Relaxed point defects in Fe6AlSn (P4/mmm)

Each is one defect in a periodic cell, named by the atoms that it adds and removes. Nearby atoms may have rearranged, and its site needn't be the most stable one. Unless it was free, the lattice is the bulk crystal's, which may come from another functional.

One Fe vacancy (Al8Fe47Sn8, net moment 120.6 μB), relaxed in r2SCAN:
63
Lattice="0 7.839 -6.7597 7.839 0 -6.7597 0 -7.839 -6.7597" pbc="T T T"
Fe 5.87 -1.977 -16.857
Al 3.903 0.011 -16.815
Fe 6.038 0.076 -15.402
Fe 6.038 3.843 -15.402
Sn 5.893 -1.888 -13.57
Fe 3.932 0.014 -13.635
Sn 5.893 5.808 -13.57
Sn 5.921 1.96 -13.52
Fe 0 -0.071 -13.449
Sn 5.983 -5.879 -13.316
Sn 1.856 1.96 -13.316
Fe 5.728 -3.796 -11.774
Fe 2.111 -0.124 -11.774
Fe 2.111 4.043 -11.774
Fe 5.728 7.715 -11.774
Fe 3.844 -5.879 -11.743
Fe 1.993 -3.929 -11.697
Fe 0 -2.014 -11.725
Fe 3.92 -1.96 -11.729
Fe 5.846 0.01 -11.697
Fe 3.995 1.96 -11.743
Fe 5.846 3.91 -11.697
Fe 3.92 5.879 -11.729
Al 0 0.146 -10.46
Fe 5.844 -5.879 -10.305
Fe 1.995 1.96 -10.305
Fe 1.952 -5.879 -10.058
Al 0 -3.914 -10.085
Al 3.903 -3.931 -10.056
Fe 1.969 -1.977 -10.097
Fe 5.87 -1.942 -10.097
Al 3.936 0.011 -10.056
Fe 5.887 1.96 -10.058
Al 3.936 3.908 -10.056
Fe 1.969 5.897 -10.097
Fe 0 -1.792 -8.622
Fe 1.801 0.076 -8.642
Fe 0 1.96 -8.646
Fe 1.801 3.843 -8.642
Fe 3.925 -5.879 -8.486
Fe 1.918 -3.953 -8.456
Fe 3.92 -1.96 -8.528
Fe 5.921 0.034 -8.456
Fe 3.914 1.96 -8.486
Fe 5.921 3.886 -8.456
Fe 3.92 5.879 -8.528
Fe 3.932 -3.933 -6.875
Fe 3.907 0.014 -6.875
Fe 3.907 3.906 -6.875
Sn 1.946 -1.888 -6.81
Sn 1.918 1.96 -6.761
Sn 1.946 5.808 -6.81
Fe 0 -3.849 -6.69
Fe 0 0.033 -6.616
Fe 0 3.886 -6.616
Fe 0 -1.906 -4.965
Fe 1.993 0.01 -4.937
Fe 0 1.96 -4.902
Al 0 -4.065 -3.7
Al 0 -0.006 -3.325
Fe 0 -2.127 -1.863
Fe 1.918 0.034 -1.697
Fe 0 1.96 -1.693

One Al vacancy (Al7Fe48Sn8, net moment 123.6 μB), relaxed in r2SCAN:
63
Lattice="0 7.839 -6.7597 7.839 0 -6.7597 0 -7.839 -6.7597" pbc="T T T"
Fe 5.826 0 -18.346
Al 3.942 0 -16.703
Fe 6.491 0 -15.848
Sn 5.896 -1.857 -13.659
Fe 3.865 0 -13.687
Sn 5.896 1.857 -13.659
Sn 5.982 -5.896 -13.389
Sn 1.857 -1.943 -13.389
Sn 1.857 1.943 -13.389
Sn 5.982 5.896 -13.389
Fe 2.028 -4.008 -11.802
Fe 5.811 -3.83 -11.802
Fe 3.972 -1.844 -11.772
Fe 3.972 1.845 -11.772
Fe 5.811 3.831 -11.802
Fe 2.028 4.009 -11.802
Fe 5.81 0 -11.71
Fe 2.012 0 -11.587
Fe 0 -1.347 -11.2
Fe 0 1.348 -11.2
Fe 5.739 -5.739 -10.144
Al 3.919 -3.919 -10.144
Fe 2.1 -2.1 -10.144
Fe 5.884 -1.954 -10.144
Fe 5.884 1.954 -10.144
Fe 2.1 2.1 -10.144
Al 3.919 3.92 -10.144
Fe 5.739 5.739 -10.144
Al 3.897 0 -9.943
Fe 1.347 0 -9.089
Fe 0 -2.012 -8.702
Fe 0 2.012 -8.702
Fe 3.83 -5.811 -8.486
Fe 1.844 -3.972 -8.517
Fe 5.994 -3.866 -8.517
Fe 4.008 -2.028 -8.486
Fe 5.943 0 -8.51
Fe 4.008 2.028 -8.486
Fe 5.994 3.867 -8.517
Fe 1.844 3.973 -8.517
Fe 3.83 5.811 -8.486
Sn 1.943 -1.857 -6.899
Fe 3.973 0 -6.927
Sn 1.943 1.857 -6.899
Fe 3.919 -3.919 -6.764
Fe 3.919 3.92 -6.764
Fe 0 0 -6.667
Fe 0 -3.865 -6.602
Fe 0 3.866 -6.602
Fe 0 -1.896 -5.019
Fe 3.866 -1.844 -5.012
Fe 2.028 0 -4.95
Fe 3.866 1.845 -5.012
Fe 0 1.896 -5.019
Al 0 -3.942 -3.586
Al 0 3.942 -3.586
Fe 1.954 -1.954 -3.384
Al 0 0 -3.384
Fe 1.954 1.954 -3.384
Fe 0 -2.028 -1.819
Fe 1.896 0 -1.75
Fe 0 2.029 -1.819
Fe 0 0 -0.102

One Sn vacancy (Al8Fe48Sn7, net moment 123.7 μB), relaxed in r2SCAN:
63
Lattice="0 7.839 -6.7597 7.839 0 -6.7597 0 -7.839 -6.7597" pbc="T T T"
Al 7.832 0.024 -16.997
Fe 5.86 1.973 -16.766
Fe 7.81 -2.022 -15.439
Fe 5.909 -0.083 -15.316
Fe 7.806 -7.754 -13.521
Sn 5.935 -5.745 -13.521
Fe 3.977 -3.911 -13.521
Sn 5.973 -2.053 -13.521
Sn 2.017 -1.949 -13.521
Fe 7.832 -0.057 -13.521
Fe 3.945 -0.025 -13.521
Sn 5.87 1.904 -13.521
Fe 1.957 0.141 -11.886
Fe 3.779 1.963 -11.886
Fe 5.815 -7.726 -11.765
Fe 2.055 -3.936 -11.781
Fe 0 -1.909 -11.847
Fe 5.829 3.921 -11.847
Fe 3.958 -5.843 -11.719
Fe 4.003 -1.988 -11.725
Fe 5.909 -0.083 -11.725
Fe 5.943 -3.89 -11.603
Fe 7.81 -2.022 -11.603
Fe 1.947 -1.94 -10.275
Fe 5.86 1.973 -10.275
Fe 5.861 5.898 -10.325
Al 3.892 0.028 -10.186
Al 3.897 3.927 -10.237
Al 3.892 -7.811 -10.096
Fe 1.947 1.973 -10.133
Al 3.897 -3.912 -10.044
Fe 5.861 -1.941 -9.956
Al 7.832 0.024 -10.044
Fe 1.947 5.899 -10.007
Al 0 3.92 -9.934
Fe 5.943 3.949 -8.679
Fe 1.924 -0.037 -8.562
Fe 3.958 1.996 -8.562
Fe 4.003 5.851 -8.556
Fe 0.029 -5.737 -8.535
Fe 1.818 -3.947 -8.535
Fe 3.807 -1.895 -8.516
Fe 5.815 0.113 -8.516
Fe 0.018 1.865 -8.501
Fe 2.055 3.903 -8.501
Fe 1.957 -7.698 -8.396
Fe 3.779 -5.876 -8.396
Fe 5.829 -3.918 -8.434
Fe 1.883 -5.802 -6.761
Fe 3.836 -3.886 -6.761
Sn 1.826 -2.014 -6.761
Sn 5.816 -1.896 -6.761
Fe 3.885 0.035 -6.761
Sn 1.987 1.934 -6.761
Fe 0.01 3.91 -6.761
Fe 0.029 -5.737 -4.987
Fe 1.818 -3.947 -4.987
Fe 3.807 -1.895 -5.005
Fe 1.924 -0.037 -4.959
Fe 0.018 1.865 -5.021
Al 0 3.92 -3.588
Fe 1.947 1.973 -3.389
Fe 0 -1.909 -1.674
